Relaxed point defects in MnFe6Co (R-3m)

Each is one defect in a periodic cell, named by the atoms that it adds and removes. Nearby atoms may have rearranged, and its site needn't be the most stable one. Unless it was free, the lattice is the bulk crystal's, which may come from another functional.

One interstitial H atom (Co4Fe24HMn4, net moment 85.4 μB), relaxed in r2SCAN with the lattice free:
33
Lattice="-8.1365 -0.0027 -0.0024 -4.0659 7.0738 -0.0139 20.3353 -11.7731 -6.6631" pbc="T T T"
H 16.569 -7.986 -6.369
Fe 12.194 -9.403 -5.765
Fe 10.162 -5.865 -5.755
Fe 14.235 -5.868 -5.758
Fe 16.245 -9.477 -5.722
Fe 12.198 -7.05 -5.063
Fe 6.093 -3.517 -5.068
Fe 10.157 -3.519 -5.061
Fe 8.119 -7.029 -5.01
Fe 4.057 -4.7 -4.114
Fe 8.125 -4.691 -4.112
Fe 2.023 -1.156 -4.12
Fe 6.101 -1.154 -4.114
Co 8.128 -2.332 -3.358
Co 2.025 -5.873 -3.333
Co 6.091 -5.873 -3.333
Co 4.059 -2.34 -3.333
Fe 2.028 -3.521 -2.563
Fe 6.09 -3.519 -2.564
Fe -0.008 0.026 -2.573
Fe 4.06 0.024 -2.561
Fe -2.046 -1.157 -1.625
Fe 2.027 -1.157 -1.618
Fe -4.081 2.372 -1.637
Fe -0.003 2.375 -1.621
Fe -4.091 4.783 -0.994
Fe -6.104 1.193 -0.923
Fe -2.043 1.196 -0.925
Fe -8.141 4.723 -0.929
Mn -8.141 0.024 -0.004
Mn -4.072 -0.009 -0.007
Mn -10.153 3.546 -0.017
Mn -6.112 3.548 -0.012

One interstitial N atom (Co9Fe54Mn9N, net moment 190.2 μB), relaxed in r2SCAN with the lattice free:
73
Lattice="6.1001 1.1581 6.6808 6.1001 -1.1581 -6.6808 0 11.7665 6.6479" pbc="T T T"
Co 6.102 1.197 -3.346
Fe 4.085 0.014 -2.571
Fe 8.12 0.014 -2.571
Fe 6.102 3.564 -2.569
Fe 4.076 2.368 -1.62
Fe 8.128 2.368 -1.62
Fe 6.102 5.931 -1.637
Fe 6.102 8.492 -1.099
Fe 2.046 1.208 -0.921
Fe 6.102 1.162 -0.931
Fe 10.159 1.208 -0.921
Fe 4.076 4.715 -0.924
Fe 8.129 4.715 -0.924
Mn 4.066 -0.003 -0.014
Mn 8.138 -0.003 -0.014
Mn 6.102 3.477 -0.014
Mn 2.038 3.556 0.004
Mn 10.167 3.556 0.004
Mn 4.147 7.08 -0.022
N 6.102 7.08 -0.022
Mn 8.057 7.08 -0.022
Fe 4.059 2.345 0.911
Fe 8.146 2.345 0.911
Fe 6.102 5.669 1.055
Fe 2.028 1.184 1.61
Fe 6.102 1.172 1.601
Fe 10.176 1.184 1.61
Fe 4.04 4.677 1.629
Fe 8.165 4.677 1.629
Fe 6.102 8.23 1.593
Fe 6.102 10.597 2.525
Fe 2.02 3.539 2.56
Fe 6.102 3.5 2.569
Fe 10.185 3.539 2.56
Fe 4.058 7.061 2.559
Fe 8.146 7.061 2.559
Co 4.055 2.355 3.335
Co 8.149 2.355 3.335
Co 2.03 5.896 3.325
Co 10.174 5.896 3.325
Co 4.074 9.423 3.312
Co 8.13 9.423 3.312
Co 6.102 5.868 3.379
Fe 6.102 1.211 4.102
Fe 4.057 4.702 4.122
Fe 8.148 4.702 4.122
Fe 6.102 8.236 4.092
Fe 2.046 8.258 4.079
Fe 10.158 8.258 4.079
Fe 2.065 10.642 5.009
Fe 6.102 10.577 5.033
Fe 10.14 10.642 5.009
Fe 6.102 3.539 5.069
Fe 4.064 7.056 5.051
Fe 8.141 7.056 5.051
Fe 6.102 5.889 5.777
Fe 4.042 9.396 5.753
Fe 8.162 9.396 5.753
Mn 6.102 1.233 6.685
Mn 6.102 8.238 6.659
Fe 6.102 10.588 7.541
Fe 6.102 3.548 7.601
Fe 4.042 7.081 7.565
Fe 8.162 7.081 7.565
Fe 2.028 10.604 7.562
Fe 10.176 10.604 7.562
Fe 6.102 5.9 8.286
Fe 4.064 9.421 8.267
Fe 8.141 9.421 8.267
Fe 6.102 8.241 9.226
Fe 4.057 11.775 9.196
Fe 8.148 11.775 9.196
Co 6.102 10.609 9.939

One interstitial S atom (Co9Fe54Mn9S, net moment 190.6 μB), relaxed in r2SCAN with the lattice free:
73
Lattice="6.1843 1.2184 6.7471 6.1306 -1.1832 -6.7041 0.0573 11.7963 6.7631" pbc="T T T"
Co 6.137 1.21 -3.355
Fe 4.101 0.034 -2.588
Fe 8.18 0.078 -2.553
Fe 6.147 3.528 -2.555
Fe 4.09 2.374 -1.612
Fe 8.214 2.408 -1.592
Fe 6.144 5.814 -1.618
Fe 2.053 1.197 -0.922
Fe 6.18 1.232 -0.931
Fe 10.251 1.244 -0.885
Fe 4.093 4.705 -0.899
Fe 8.219 4.739 -0.869
Mn 4.184 0.091 -0.024
Mn 8.214 0.066 0.012
Mn 6.165 3.572 0.028
Fe 4.117 2.421 0.942
Fe 8.217 2.413 0.957
Fe 6.157 5.928 0.965
Fe 6.168 1.23 1.632
Fe 10.257 1.235 1.655
Fe 2.067 1.313 1.661
Fe 4.12 4.751 1.655
Fe 8.216 4.757 1.671
Fe 6.128 8.253 1.791
Fe 2.063 3.598 2.598
Fe 6.171 3.586 2.606
Fe 10.262 3.584 2.617
Fe 4.109 7.091 2.631
Fe 6.189 10.653 2.643
Fe 8.239 7.111 2.654
Co 4.117 2.422 3.379
Co 8.217 2.416 3.383
Co 2.073 5.916 3.398
Co 6.178 5.928 3.407
Co 10.278 5.922 3.411
Co 4.134 9.461 3.403
Co 8.233 9.485 3.531
Fe 6.155 1.233 4.137
Fe 4.133 4.761 4.173
Fe 8.224 4.758 4.185
Fe 2.078 8.269 4.162
Fe 6.172 8.29 4.221
Fe 10.255 8.269 4.193
Fe 2.138 10.667 5.016
Fe 6.179 3.588 5.119
Fe 4.137 7.109 5.134
Fe 6.198 10.657 5.136
Fe 10.201 10.703 5.148
Fe 8.227 7.114 5.158
Fe 12.018 9.304 5.58
Fe 6.178 5.931 5.833
Fe 4.153 9.487 5.838
Fe 8.211 9.486 5.909
Mn 6.11 1.328 6.732
Mn 4.132 4.764 6.747
Mn 8.229 4.773 6.762
Mn 2.154 8.199 6.763
Mn 6.181 8.278 6.778
Mn 10.212 8.253 6.813
S 1.068 10.053 6.757
Fe 6.241 10.654 7.644
Fe 6.176 3.604 7.659
Fe 4.144 7.1 7.676
Fe 8.216 7.112 7.72
Fe 10.299 10.653 7.714
Fe 2.435 10.838 7.974
Fe 6.181 5.937 8.382
Fe 4.251 9.437 8.405
Fe 8.255 9.484 8.417
Fe 6.215 8.266 9.343
Fe 8.28 11.851 9.332
Fe 4.196 11.871 9.36
Co 6.219 10.655 10.022

One interstitial C atom (CCo9Fe54Mn9, net moment 190 μB), relaxed in r2SCAN with the lattice free:
73
Lattice="6.1004 1.1573 6.6808 6.1004 -1.1573 -6.6808 0 11.7685 6.6461" pbc="T T T"
Co 6.102 1.198 -3.346
Fe 4.086 0.014 -2.572
Fe 8.119 0.014 -2.572
Fe 6.102 3.564 -2.568
Fe 4.077 2.37 -1.619
Fe 8.128 2.37 -1.619
Fe 6.103 5.934 -1.635
Fe 6.103 8.5 -1.103
Fe 2.046 1.21 -0.922
Fe 6.102 1.16 -0.931
Fe 10.159 1.21 -0.922
Fe 4.081 4.719 -0.921
Fe 8.124 4.719 -0.921
Mn 6.102 3.475 -0.016
Mn 2.041 3.557 0.003
Mn 10.164 3.557 0.003
Mn 4.128 7.082 -0.023
C 6.103 7.082 -0.023
Mn 8.077 7.082 -0.023
Fe 4.059 2.343 0.911
Fe 8.146 2.343 0.911
Fe 6.102 5.664 1.057
Fe 2.027 1.183 1.608
Fe 6.102 1.171 1.6
Fe 10.178 1.183 1.608
Fe 4.037 4.676 1.63
Fe 8.168 4.676 1.63
Fe 6.103 8.231 1.589
Fe 6.103 10.6 2.522
Fe 2.019 3.54 2.561
Fe 6.102 3.497 2.57
Fe 10.186 3.54 2.561
Fe 4.062 7.061 2.555
Fe 8.143 7.061 2.555
Co 4.055 2.355 3.335
Co 8.15 2.355 3.335
Co 2.03 5.898 3.328
Co 10.175 5.898 3.328
Co 4.075 9.424 3.307
Co 8.13 9.424 3.307
Co 6.102 5.869 3.381
Fe 6.102 1.214 4.1
Fe 4.056 4.703 4.122
Fe 8.149 4.703 4.122
Fe 6.103 8.235 4.093
Fe 2.042 8.261 4.08
Fe 10.163 8.261 4.08
Fe 2.068 10.646 5.005
Fe 6.103 10.578 5.029
Fe 10.137 10.646 5.005
Fe 6.102 3.54 5.07
Fe 4.061 7.057 5.051
Fe 8.144 7.057 5.051
Fe 4.047 9.401 5.746
Fe 8.158 9.401 5.746
Fe 6.102 5.89 5.779
Mn 4.064 11.765 6.632
Mn 8.141 11.765 6.632
Mn 6.102 1.236 6.686
Mn 6.102 8.24 6.658
Fe 6.103 10.589 7.537
Fe 6.102 3.55 7.601
Fe 4.047 7.079 7.57
Fe 8.158 7.079 7.57
Fe 2.024 10.603 7.556
Fe 10.181 10.603 7.556
Fe 6.102 5.901 8.287
Fe 4.061 9.422 8.265
Fe 8.144 9.422 8.265
Fe 6.102 8.244 9.223
Fe 4.056 11.776 9.194
Fe 8.149 11.776 9.194
Co 6.102 10.61 9.935

One interstitial Ni atom (Co9Fe54Mn9Ni, net moment 195.1 μB), relaxed in r2SCAN with the lattice free:
73
Lattice="6.1377 1.1671 6.772 6.1377 -1.1671 -6.772 0 11.7647 6.755" pbc="T T T"
Co 6.156 1.164 -3.483
Fe 8.153 -0.037 -2.764
Fe 6.155 3.533 -2.737
Ni 4.093 -0.095 -2.42
Fe 4.093 2.306 -2.073
Fe 6.137 5.868 -1.767
Fe 8.176 2.339 -1.691
Fe 4.093 4.666 -1.094
Fe 8.188 4.714 -1.089
Fe 2.084 1.167 -1.049
Fe 6.103 1.167 -1.049
Fe 6.14 8.203 -1.048
Fe 10.231 1.146 -0.098
Mn 6.221 3.546 -0.12
Fe 4.093 2.381 0.169
Fe 6.141 5.878 0.793
Fe 8.213 2.325 0.88
Fe 2.055 1.142 1.488
Fe 6.132 1.142 1.488
Fe 4.093 4.68 1.456
Fe 8.18 4.717 1.492
Fe 6.142 8.202 1.518
Fe 10.231 1.136 2.103
Fe 10.231 3.571 2.344
Fe 4.093 2.305 2.354
Fe 1.987 3.536 2.514
Fe 6.2 3.536 2.514
Fe 4.093 7.033 2.458
Fe 8.187 7.036 2.468
Fe 6.18 10.529 2.497
Co 2.042 5.877 3.247
Co 6.145 5.877 3.247
Co 10.231 5.87 3.233
Co 8.169 2.331 3.289
Co 4.093 9.338 3.304
Co 8.18 9.363 3.283
Fe 4.093 4.711 3.948
Fe 6.172 1.13 4.008
Fe 8.17 4.7 4.035
Fe 2.048 8.208 4.053
Fe 6.139 8.208 4.053
Fe 10.231 8.196 4.073
Co 4.093 2.338 4.507
Fe 4.093 7.043 4.997
Fe 8.187 7.035 5.005
Fe 2.047 10.541 5.025
Fe 6.14 10.541 5.025
Fe 6.148 3.506 5.081
Fe 10.231 10.564 5.091
Fe 6.136 5.881 5.684
Fe 4.093 9.354 5.749
Fe 8.184 9.37 5.724
Mn 4.093 4.748 6.537
Mn 2.041 8.209 6.64
Mn 6.146 8.209 6.64
Mn 10.231 8.208 6.649
Mn 8.107 11.706 6.613
Mn 8.104 4.714 6.652
Mn 4.093 11.685 6.771
Fe 4.093 7.052 7.549
Fe 8.184 7.045 7.565
Fe 2.048 10.53 7.604
Fe 6.138 10.53 7.604
Fe 6.111 3.492 7.652
Fe 10.231 10.574 7.652
Fe 6.144 5.884 8.264
Fe 4.093 9.361 8.305
Fe 8.183 9.369 8.29
Fe 6.137 8.204 9.24
Fe 4.093 11.653 9.347
Fe 8.144 11.696 9.269
Co 6.144 10.53 10.055
Mn 6.217 12.874 13.385

One interstitial B atom (BCo9Fe54Mn9, net moment 190.6 μB), relaxed in r2SCAN with the lattice free:
73
Lattice="6.1051 1.1565 6.6857 6.1051 -1.1565 -6.6857 0 11.7819 6.6473" pbc="T T T"
Co 6.107 1.201 -3.349
Fe 4.091 0.016 -2.578
Fe 8.124 0.016 -2.578
Fe 6.107 3.564 -2.571
Fe 6.107 5.924 -1.655
Fe 4.082 2.373 -1.619
Fe 8.132 2.373 -1.619
Fe 6.107 8.544 -1.149
Fe 2.049 1.216 -0.926
Fe 6.107 1.156 -0.932
Fe 10.165 1.216 -0.926
Fe 4.093 4.727 -0.914
Fe 8.122 4.727 -0.914
Mn 4.062 -0.002 -0.014
Mn 8.152 -0.002 -0.014
Mn 6.107 3.465 -0.02
Mn 2.047 3.56 0.001
Mn 10.167 3.56 0.001
B 6.107 7.092 -0.025
Fe 4.06 2.342 0.913
Fe 8.154 2.342 0.913
Fe 6.107 5.64 1.098
Fe 2.027 1.185 1.607
Fe 6.107 1.169 1.598
Fe 10.187 1.185 1.607
Fe 4.026 4.674 1.637
Fe 8.188 4.674 1.637
Fe 6.107 8.26 1.604
Fe 6.107 10.62 2.52
Fe 2.019 3.542 2.566
Fe 6.107 3.496 2.575
Fe 10.196 3.542 2.566
Fe 4.073 7.067 2.552
Fe 8.141 7.067 2.552
Co 4.055 2.357 3.337
Co 8.159 2.357 3.337
Co 2.031 5.905 3.334
Co 10.183 5.905 3.334
Co 4.078 9.435 3.301
Co 8.136 9.435 3.301
Co 6.107 5.878 3.402
Fe 6.107 1.218 4.098
Fe 4.057 4.707 4.127
Fe 8.158 4.707 4.127
Fe 6.107 8.245 4.1
Fe 2.036 8.273 4.083
Fe 10.178 8.273 4.083
Fe 6.107 10.595 5.021
Fe 2.083 10.666 4.998
Fe 10.131 10.666 4.998
Fe 6.107 3.545 5.076
Fe 4.061 7.065 5.056
Fe 8.154 7.065 5.056
Fe 4.066 9.421 5.735
Fe 8.148 9.421 5.735
Fe 6.107 5.894 5.794
Mn 6.107 1.249 6.694
Mn 2.041 8.248 6.66
Mn 6.107 8.248 6.66
Mn 10.174 8.248 6.66
Fe 2.017 10.613 7.549
Fe 6.107 10.602 7.527
Fe 10.198 10.613 7.549
Fe 6.107 3.559 7.606
Fe 4.066 7.075 7.586
Fe 8.148 7.075 7.586
Fe 6.107 5.902 8.3
Fe 4.061 9.431 8.265
Fe 8.154 9.431 8.265
Fe 6.107 8.252 9.221
Fe 4.057 11.789 9.194
Fe 8.158 11.789 9.194
Co 6.107 10.619 9.919

One interstitial Be atom (BeCo9Fe54Mn9, net moment 192.9 μB), relaxed in r2SCAN with the lattice free:
73
Lattice="6.1227 1.1773 6.7696 6.1227 -1.1773 -6.7696 0 11.7308 6.7767" pbc="T T T"
Co 6.123 1.166 -3.378
Fe 4.09 -0.015 -2.634
Fe 8.139 0.003 -2.605
Fe 6.132 3.503 -2.571
Fe 4.09 2.328 -1.64
Fe 8.17 2.334 -1.623
Fe 6.137 5.837 -1.599
Fe 10.213 1.136 -0.956
Fe 2.059 1.174 -0.939
Fe 6.121 1.174 -0.939
Fe 4.09 4.648 -0.908
Fe 8.183 4.67 -0.9
Fe 6.109 8.213 -0.938
Mn 0.085 0.029 0.024
Mn 4.09 0.048 -0.027
Mn 8.095 0.029 0.024
Mn 2.042 3.505 0.02
Mn 6.138 3.505 0.02
Mn 10.213 3.49 0.024
Mn 8.103 6.994 0.042
Mn 4.09 6.938 0.069
Fe 8.173 2.345 0.948
Fe 4.09 2.354 0.935
Fe 6.122 5.83 0.985
Fe 2.051 1.182 1.635
Fe 6.129 1.182 1.635
Fe 10.213 1.152 1.599
Fe 6.118 8.194 1.622
Fe 4.09 4.666 1.672
Fe 8.17 4.675 1.664
Co 4.09 9.364 2.408
Fe 2.049 3.509 2.615
Fe 6.132 3.509 2.615
Fe 10.213 3.509 2.599
Fe 8.15 7.009 2.64
Fe 4.09 6.987 2.696
Fe 6.161 10.555 2.662
Co 8.18 2.343 3.391
Co 4.09 2.351 3.371
Co 2.048 5.848 3.426
Co 6.133 5.848 3.426
Co 10.213 5.84 3.421
Co 8.165 9.36 3.399
Fe 6.164 1.18 4.165
Fe 4.09 4.68 4.211
Fe 8.171 4.68 4.199
Fe 2.047 8.2 4.18
Fe 6.134 8.2 4.18
Fe 10.213 8.164 4.245
Be 4.09 9.372 4.362
Fe 10.213 10.556 4.828
Fe 6.134 3.512 5.147
Fe 8.166 7.015 5.171
Fe 4.09 7.058 5.197
Fe 2.083 10.53 5.183
Fe 6.097 10.53 5.183
Fe 8.195 9.39 5.831
Fe 6.121 5.847 5.87
Fe 4.09 9.357 6.351
Mn 6.2 8.171 6.812
Fe 10.213 10.552 7.038
Fe 6.13 3.522 7.718
Fe 4.09 7.034 7.745
Fe 2.071 10.535 7.744
Fe 6.11 10.535 7.744
Fe 8.181 7.007 7.755
Fe 6.133 5.852 8.433
Fe 8.185 9.371 8.391
Fe 4.09 9.353 8.607
Fe 4.09 11.739 9.289
Fe 6.153 8.186 9.409
Fe 8.143 11.733 9.431
Co 6.139 10.537 10.168

One interstitial F atom (Co9FFe54Mn9, net moment 194 μB), relaxed in r2SCAN with the lattice free:
73
Lattice="6.1421 1.185 6.7144 6.1421 -1.185 -6.7144 0 11.8026 6.7225" pbc="T T T"
Co 6.144 1.185 -3.355
Fe 4.116 0.013 -2.586
Fe 8.173 0.013 -2.586
Fe 6.144 3.519 -2.576
Fe 6.144 5.851 -1.723
Fe 4.099 2.356 -1.618
Fe 8.189 2.356 -1.618
Fe 2.058 1.203 -0.923
Fe 6.144 1.157 -0.931
Fe 10.23 1.203 -0.923
Fe 4.096 4.705 -0.918
Fe 8.193 4.705 -0.918
Mn 4.089 0.009 -0.013
Mn 8.199 0.009 -0.013
Mn 2.057 3.547 0.017
Mn 6.144 3.474 -0.022
Mn 10.232 3.547 0.017
F 6.144 7.087 0.006
Fe 4.088 2.352 0.926
Fe 8.2 2.352 0.926
Fe 6.144 5.607 1.208
Fe 2.047 1.2 1.621
Fe 6.144 1.182 1.605
Fe 10.241 1.2 1.621
Fe 4.03 4.69 1.656
Fe 8.258 4.69 1.656
Fe 6.144 8.322 1.734
Fe 2.031 3.542 2.59
Fe 6.144 3.506 2.6
Fe 10.258 3.542 2.59
Fe 4.08 7.081 2.608
Fe 8.208 7.081 2.608
Fe 6.144 10.654 2.588
Co 4.08 2.37 3.359
Co 8.209 2.37 3.359
Co 2.044 5.905 3.364
Co 10.245 5.905 3.364
Co 4.103 9.453 3.362
Co 8.186 9.453 3.362
Co 6.144 5.899 3.471
Fe 6.144 1.234 4.118
Fe 2.066 8.277 4.118
Fe 10.222 8.277 4.118
Fe 4.083 4.718 4.162
Fe 8.206 4.718 4.162
Fe 6.144 8.272 4.17
Fe 6.144 3.559 5.113
Fe 4.093 7.083 5.111
Fe 8.195 7.083 5.111
Fe 6.144 10.625 5.081
Fe 2.116 10.668 5.07
Fe 10.172 10.668 5.07
Fe 4.12 9.453 5.795
Fe 8.169 9.453 5.795
Fe 6.144 5.909 5.852
Mn 6.144 1.267 6.74
Mn 2.122 8.272 6.72
Mn 6.144 8.272 6.72
Mn 10.167 8.271 6.72
Fe 6.144 3.584 7.649
Fe 4.12 7.09 7.646
Fe 8.169 7.09 7.646
Fe 6.144 10.634 7.588
Fe 2.051 10.653 7.643
Fe 10.238 10.653 7.643
Fe 4.093 9.46 8.329
Fe 8.195 9.46 8.329
Fe 6.144 5.918 8.359
Fe 6.144 8.271 9.27
Fe 4.083 11.825 9.278
Fe 8.206 11.825 9.278
Co 6.144 10.644 9.97
Fe 6.144 10.936 12.232

One interstitial O atom (Co9Fe54Mn9O, net moment 193.4 μB), relaxed in r2SCAN with the lattice free:
73
Lattice="6.1208 1.1695 6.6983 6.1208 -1.1695 -6.6982 0 11.7937 6.6806" pbc="T T T"
Co 6.123 1.194 -3.352
Fe 4.101 0.014 -2.58
Fe 8.145 0.014 -2.58
Fe 6.123 3.55 -2.576
Fe 6.123 5.906 -1.661
Fe 4.089 2.363 -1.621
Fe 8.156 2.363 -1.621
Fe 6.123 8.539 -1.154
Fe 2.054 1.211 -0.924
Fe 6.123 1.155 -0.935
Fe 10.192 1.211 -0.924
Fe 4.084 4.711 -0.923
Fe 8.162 4.711 -0.923
Mn 4.079 0.001 -0.015
Mn 8.167 0.001 -0.015
Mn 6.123 3.468 -0.023
Mn 2.046 3.556 0.01
Mn 10.2 3.556 0.01
Mn 4.109 7.091 -0.011
O 6.123 7.091 -0.011
Mn 8.137 7.091 -0.011
Fe 4.071 2.347 0.919
Fe 8.175 2.347 0.919
Fe 6.123 5.643 1.131
Fe 2.035 1.194 1.616
Fe 6.123 1.177 1.602
Fe 10.21 1.194 1.616
Fe 4.03 4.685 1.642
Fe 8.216 4.685 1.642
Fe 6.123 8.276 1.639
Fe 2.024 3.543 2.574
Fe 6.123 3.51 2.581
Fe 10.222 3.543 2.574
Fe 4.068 7.075 2.584
Fe 8.178 7.075 2.584
Fe 6.123 10.632 2.553
Co 4.067 2.364 3.347
Co 8.178 2.364 3.347
Co 2.034 5.906 3.343
Co 10.212 5.906 3.343
Co 4.091 9.445 3.332
Co 8.155 9.445 3.332
Co 6.123 5.886 3.425
Fe 6.123 1.217 4.112
Fe 4.068 4.713 4.142
Fe 8.178 4.713 4.142
Fe 2.057 8.276 4.092
Fe 6.123 8.259 4.124
Fe 10.189 8.276 4.092
Fe 2.095 10.667 5.033
Fe 10.151 10.667 5.033
Fe 6.123 3.55 5.091
Fe 4.077 7.075 5.079
Fe 8.169 7.075 5.079
Fe 6.123 10.605 5.053
Fe 6.123 5.904 5.814
Fe 4.079 9.426 5.773
Fe 8.167 9.426 5.773
Mn 6.123 1.259 6.716
Mn 6.123 8.26 6.687
Fe 6.123 3.572 7.628
Fe 4.079 7.095 7.6
Fe 8.167 7.095 7.6
Fe 2.041 10.641 7.598
Fe 6.123 10.617 7.56
Fe 10.205 10.641 7.598
Fe 6.123 5.916 8.32
Fe 4.077 9.446 8.294
Fe 8.169 9.446 8.294
Fe 6.123 8.262 9.25
Fe 4.068 11.808 9.232
Fe 8.178 11.808 9.232
Co 6.123 10.635 9.949
